Relaxed point defects in Cu2CdGeTe2S2 (C2)

Each is one defect in a periodic cell, named by the atoms that it adds and removes. Nearby atoms may have rearranged, and its site needn't be the most stable one. Unless it was free, the lattice is the bulk crystal's, which may come from another functional.

One interstitial F atom (Cd6Cu12FGe6S12Te12, charge +1), loosely relaxed in HSE06:
49
Lattice="3.6752 -8.746 5.2514 3.6752 8.746 5.2514 -5.1546 0 10.4795" pbc="T T T"
S 0.598 1.304 2.093
Cu 1.366 -2.96 3.613
Cu 1.269 3.037 3.571
Te -0.456 -1.358 4.543
Cd 3.735 -5.869 5.337
Te 1.534 1.699 5.821
Te 1.522 -4.239 5.897
Cu -0.176 -0.08 6.783
F 4.45 -4.414 7.221
S 4.264 -1.441 7.308
S -1.995 1.289 7.278
S 4.306 4.261 7.308
Ge 2.487 -2.784 7.809
Ge 2.421 3.134 7.828
Ge 2.418 -8.59 7.874
S 0.636 -1.532 8.37
S 0.562 4.286 8.4
Cu -1.148 -2.909 8.828
Cu -1.169 2.795 8.822
Cu 5.059 0.01 8.894
Te -2.952 -1.302 9.794
Te 3.225 1.619 9.753
Te 3.159 -4.177 9.926
Cd 1.089 -0.085 10.436
Cd 1.075 -5.981 10.524
Cd 1.12 5.653 10.517
Te -1.002 -4.188 11.126
Te 5.284 -1.295 11.163
Te -1.005 1.631 11.19
Cu -2.779 -0.073 12.09
Cu 3.478 2.795 12.088
Cu 3.479 -2.889 12.152
S 1.686 -1.492 12.508
S 1.752 4.267 12.572
Ge -0.149 -2.7 13.046
Ge -0.199 -8.608 13.129
Ge -0.093 3.093 13.12
S -2.005 -1.558 13.655
S 4.244 1.344 13.693
S -1.869 4.316 13.731
Cu 2.469 -0.075 14.134
Te 0.729 -4.235 14.89
Te 0.691 1.574 15.048
Cd -1.474 -0.078 15.69
Cd -1.378 5.76 15.785
Te 2.623 -1.424 16.431
Cu 0.777 -3.052 17.252
Cu 0.933 2.835 17.319
S 1.7 1.401 18.942

One interstitial F atom (Cd6Cu12FGe6S12Te12, atomic moments summing to 0.8 μB), loosely relaxed in HSE06:
49
Lattice="3.6752 -8.746 5.2514 3.6752 8.746 5.2514 -5.1546 0 10.4795" pbc="T T T"
S 0.599 1.366 2.055
Cu 1.361 -2.981 3.635
Cu 1.336 2.864 3.648
Te -0.407 -1.302 4.539
Te 1.596 -4.239 5.928
Te 1.57 1.601 5.923
Cu -0.236 -0.034 6.824
S 4.239 -1.507 7.303
S -2.012 1.382 7.287
S 4.265 4.273 7.311
Ge 2.437 -8.582 7.845
Ge 2.405 -2.714 7.846
Ge 2.393 3.109 7.849
S 0.571 -1.515 8.396
S 0.57 4.297 8.4
Cu -1.177 -2.911 8.925
Cu 5.017 -0.026 8.892
Cu -1.221 2.864 8.875
Te -3.062 -1.319 9.737
Te 3.217 -4.212 9.784
Te 3.226 1.617 9.79
Cd 1.101 -5.919 10.486
Cd 1.153 -0.15 10.49
Cd 1.192 5.718 10.536
Te -1.008 1.474 11.12
Te -1.015 -4.202 11.17
Te 5.259 -1.313 11.168
F -0.558 4.438 11.271
Cu 3.465 -2.974 12.079
Cu -2.819 -0.103 12.057
Cu 3.53 2.812 12.108
S 1.689 -1.558 12.575
S 1.886 4.289 12.636
Ge -0.184 3.299 12.779
Ge -0.208 -8.509 13.092
Ge -0.201 -2.725 13.108
S -2.042 -1.539 13.67
S 4.271 1.341 13.688
S -2.062 4.281 13.685
Cu 2.39 0.031 14.105
Te 0.613 1.685 14.948
Te 0.64 -4.195 15.025
Cd -1.437 -5.941 15.725
Cd -1.417 -0.06 15.697
Cd -1.474 5.683 15.729
Te 2.621 -1.206 16.395
Cu 0.862 2.834 17.262
Cu 0.845 -2.935 17.367
S 1.627 1.412 18.911

One interstitial F atom (Cd6Cu12FGe6S12Te12, charge -1), relaxed in HSE06:
49
Lattice="3.6752 -8.746 5.2514 3.6752 8.746 5.2514 -5.1546 0 10.4795" pbc="T T T"
S 0.582 1.372 2.048
Cu 1.351 -2.98 3.642
Cu 1.323 2.84 3.663
Te -0.421 -1.297 4.533
Te 1.607 -4.22 5.925
Te 1.581 1.585 5.938
Cu -0.243 -0.033 6.831
S 4.244 -1.487 7.299
S -2.014 1.397 7.28
S 4.26 4.283 7.306
Ge 2.42 -2.701 7.842
Ge 2.397 3.112 7.846
Ge 2.416 -8.568 7.85
S 0.582 -1.508 8.403
S 0.572 4.29 8.407
Cu -1.174 -2.899 8.936
Cu 5.022 -0.016 8.894
Cu -1.212 2.833 8.905
Te -3.059 -1.297 9.75
Te 3.21 -4.215 9.781
Te 3.229 1.627 9.794
Cd 1.086 -5.94 10.462
Cd 1.159 -0.145 10.51
Cd 1.18 5.717 10.562
Te -1.001 1.473 11.145
Te -1.018 -4.215 11.162
Te 5.259 -1.312 11.168
F -0.563 4.406 11.288
Cu 3.473 -2.984 12.078
Cu -2.827 -0.094 12.067
Cu 3.534 2.836 12.092
S 1.689 -1.567 12.575
S 1.869 4.3 12.641
Ge -0.194 3.298 12.829
Ge -0.201 -8.523 13.07
Ge -0.188 -2.744 13.097
S -2.034 -1.557 13.659
S 4.24 1.342 13.664
S -2.091 4.286 13.682
Cu 2.381 0.003 14.136
Te 0.598 1.708 14.903
Te 0.656 -4.189 15.031
Cd -1.426 -5.927 15.701
Cd -1.396 -0.057 15.668
Cd -1.466 5.684 15.704
Te 2.669 -1.245 16.406
Cu 0.852 2.826 17.237
Cu 0.859 -2.91 17.371
S 1.636 1.411 18.895
